Relaxed structures from a DFT study of the reaction O-Zr(NMe2)3* + NH3 → O-Zr(NH2)(NMe2)2* + HNMe2 (co-reactant's ligand exchange; following O-H* + Zr(NMe2)4 → O-Zr(NMe2)3* + HNMe2; the grafted Zr is bonded to one O and one OH of the surface) on α-cristobalite SiO2(101) with 4.9 single silanols per nm²

They can include metastable forms and reference structures, such as a clean host or a free molecule. Learned potentials proposed many of the starting structures, and made any amorphous part.

A slab (C4H29N3O64Si32Zr), relaxed in r2SCAN+rVV10 with the first 40 atoms held:
133
Lattice="12.8567 0 0 -2.0524 12.6918 0 0 0 25" pbc="T T F"
H 7.08 2.814 6
H 3.353 5.987 6
H -0.375 9.16 6
H 8.755 12.333 6
H 1.73 0.184 6.474
H 10.859 3.357 6.474
H 7.132 6.53 6.474
H 3.405 9.703 6.474
O 5.86 1.102 7.332
O 2.133 4.275 7.332
O 11.262 7.448 7.332
O 7.535 10.621 7.332
Si 6.589 2.542 7.355
Si 2.862 5.715 7.355
Si -0.866 8.888 7.355
Si 8.264 12.061 7.355
Si 2.254 0.294 7.843
O 9.266 0.518 7.774
Si 11.383 3.467 7.843
O 5.539 3.691 7.774
Si 7.656 6.64 7.843
O 1.812 6.864 7.774
Si 3.929 9.813 7.843
O 10.942 10.037 7.774
O 0 2.816 7.898
O 9.129 5.989 7.898
O 5.402 9.162 7.898
O 1.675 12.335 7.898
Si 5.232 0.017 8.345
O 2.383 1.84 8.29
Si 1.505 3.19 8.345
O 11.512 5.013 8.29
Si 10.634 6.363 8.345
O 7.785 8.186 8.29
Si 6.907 9.536 8.345
O 4.058 11.358 8.29
O 7.806 2.577 8.414
O 4.078 5.75 8.414
O 0.351 8.923 8.414
O 9.48 12.096 8.414
Si 9.108 1.719 8.853
O 10.407 2.677 8.865
Si 5.379 4.893 8.852
O 6.68 5.85 8.863
Si 1.651 8.063 8.852
O 2.952 9.021 8.863
Si 10.778 11.237 8.852
O -0.776 12.192 8.864
O 5.228 0.662 9.825
O 1.521 3.832 9.823
O 10.657 7.009 9.822
O 6.919 10.194 9.82
O 1.475 7.459 10.34
O 10.561 10.658 10.343
O 8.94 1.144 10.358
O 5.203 4.318 10.351
O 9.194 5.361 11.243
O 5.452 8.546 11.229
Si 4.549 0.461 11.276
O 0.071 2.182 11.262
Si 0.855 3.601 11.269
Si 9.984 6.775 11.262
Si 6.251 9.952 11.261
O 1.711 11.741 11.28
O 3.57 1.694 11.619
O -0.166 4.815 11.588
O 8.966 7.984 11.592
O 5.237 11.159 11.622
Si 9.415 1.372 11.891
Si 5.672 4.553 11.883
Si 1.94 7.708 11.872
Si 11.069 10.86 11.869
O -0.326 10.222 12.069
O 10.878 0.764 12.18
O 7.139 3.937 12.155
O 5.806 6.127 12.224
O 3.411 7.101 12.158
O 2.06 9.279 12.19
O -1.661 12.427 12.238
O 9.519 2.94 12.253
O 5.748 0.491 12.375
Si 12.438 1.122 12.394
O 2.004 3.643 12.401
Si 8.687 4.316 12.38
O 11.14 6.795 12.395
Si 4.958 7.491 12.364
O 7.414 9.97 12.386
Si 1.209 10.645 12.38
Si -0.387 5.938 12.736
Si 8.737 9.107 12.738
Si 5.007 12.32 12.719
O 8.343 0.598 12.837
Si 3.339 2.804 12.792
O 4.613 3.808 12.843
O 0.882 6.937 12.828
O 10.012 10.095 12.835
O 8.927 4.988 13.847
O 5.213 8.171 13.828
O 1.448 11.224 13.843
O -0.155 1.769 13.866
H 6.135 8.156 14.127
H 0.767 1.774 14.163
O 3.024 2.137 14.218
H 9.84 4.957 14.166
O -0.733 5.222 14.161
O 8.37 8.384 14.154
O 4.647 11.634 14.177
H 8.769 7.525 14.33
H 4.962 10.735 14.343
H -0.287 4.393 14.36
H 3.782 1.699 14.744
H 5.852 1.359 15.255
H 1.931 0.093 15.471
Zr 2.473 11.595 15.525
N 5 0.974 15.649
H 3.435 8.049 15.687
H 1.892 8.914 15.742
C 2.858 8.792 16.251
N 3.558 10.064 16.334
H 5.503 9.243 16.448
H -1.123 11.69 16.431
H 4.825 1.466 16.519
C -0.247 12.353 16.468
N 0.947 11.63 16.87
C 4.848 9.955 16.973
H 5.349 10.926 16.994
H 1.575 0.484 17.161
H 2.644 8.381 17.249
H 4.76 9.602 18.01
H -0.044 10.29 18.166
C 0.792 11.005 18.163
H 1.702 10.47 18.436
H 0.584 11.747 18.947

A slab (C4H29N3O64Si32Zr), relaxed in r2SCAN+rVV10 with the first 40 atoms held:
133
Lattice="12.8567 0 0 -2.0524 12.6918 0 0 0 25" pbc="T T F"
H 7.08 2.814 6
H 3.353 5.987 6
H -0.375 9.16 6
H 8.755 12.333 6
H 1.73 0.184 6.474
H 10.859 3.357 6.474
H 7.132 6.53 6.474
H 3.405 9.703 6.474
O 5.86 1.102 7.332
O 2.133 4.275 7.332
O 11.262 7.448 7.332
O 7.535 10.621 7.332
Si 6.589 2.542 7.355
Si 2.862 5.715 7.355
Si -0.866 8.888 7.355
Si 8.264 12.061 7.355
Si 2.254 0.295 7.843
O 9.267 0.518 7.774
Si 11.383 3.467 7.843
O 5.539 3.691 7.774
Si 7.656 6.64 7.843
O 1.812 6.864 7.774
Si 3.929 9.813 7.843
O 10.941 10.037 7.774
O 0 2.816 7.898
O 9.129 5.989 7.898
O 5.402 9.162 7.898
O 1.675 12.335 7.898
Si 5.232 0.017 8.345
O 2.383 1.84 8.29
Si 1.505 3.19 8.345
O 11.512 5.013 8.29
Si 10.634 6.363 8.345
O 7.785 8.186 8.29
Si 6.907 9.536 8.345
O 4.058 11.358 8.29
O 7.806 2.577 8.414
O 4.078 5.75 8.414
O 0.351 8.923 8.414
O 9.481 12.096 8.414
Si 1.65 8.066 8.848
Si 9.109 1.721 8.854
O 10.406 2.68 8.862
Si 5.377 4.889 8.852
O 6.677 5.85 8.863
O 2.953 9.019 8.865
Si 10.78 11.237 8.855
O -0.775 12.193 8.863
O 5.232 0.645 9.828
O 1.523 3.861 9.805
O 10.663 7.014 9.82
O 6.898 10.182 9.827
O 5.196 4.293 10.343
O 1.456 7.48 10.342
O 8.954 1.157 10.362
O 10.588 10.662 10.353
O 0.077 2.211 11.236
Si 0.854 3.632 11.247
O 9.147 5.405 11.229
Si 4.561 0.474 11.285
Si 9.97 6.8 11.254
O 5.424 8.592 11.298
Si 6.239 9.996 11.285
O 1.71 11.759 11.34
O 3.575 1.717 11.575
O -0.175 4.843 11.56
O 8.976 8.029 11.571
O 5.258 11.228 11.633
Si 9.42 1.417 11.894
Si 5.651 4.537 11.878
Si 1.913 7.722 11.872
Si 11.064 10.892 11.887
O -0.334 10.265 12.148
O 10.886 0.822 12.2
O 9.527 2.994 12.227
O 7.124 3.943 12.166
O 5.776 6.122 12.172
O 3.378 7.105 12.161
O 2.031 9.286 12.239
O -1.67 12.463 12.23
O 5.749 0.516 12.388
Si 12.449 1.168 12.389
O 2.012 3.694 12.363
Si 8.667 4.35 12.368
O 11.117 6.796 12.398
Si 4.931 7.478 12.364
O 7.415 9.993 12.394
Si 1.204 10.676 12.447
Si -0.406 5.939 12.728
Si 8.736 9.129 12.737
O 8.35 0.673 12.85
Si 3.311 2.801 12.764
O 0.852 6.958 12.838
O 10 10.13 12.846
Si 5.03 12.362 12.774
O 4.597 3.799 12.852
O -0.1 1.84 13.841
O 8.91 5.034 13.832
O 5.138 8.047 13.882
O 1.486 11.219 13.926
H 0.839 1.832 14.102
O 2.916 2.09 14.142
O -0.726 5.192 14.141
O 8.388 8.371 14.139
H 9.821 4.995 14.153
H 8.703 7.465 14.24
H 6.045 8.252 14.15
O 4.737 11.698 14.216
H -0.362 4.306 14.261
H 3.583 1.462 14.668
H 1.917 8.737 14.75
H 3.555 8.683 14.789
H 6.182 1.858 15.015
Zr 3.04 11.484 15.208
N 2.73 9.081 15.251
N 4.491 0.8 15.703
H 4.982 2.85 15.843
C 5.478 1.871 15.85
H 2.714 8.68 16.182
H 0.773 12.684 16.713
C 3.546 0.812 16.816
H 2.966 1.744 16.831
H 6.046 1.792 16.785
H 5.136 12.311 16.849
N 3.488 11.034 17.171
C 4.645 11.763 17.66
H 4.049 0.702 17.786
H 1.931 9.806 17.858
H 5.398 11.082 18.083
C 2.852 10.274 18.215
H 4.38 12.491 18.441
H 3.508 9.483 18.612
H 2.572 10.909 19.069
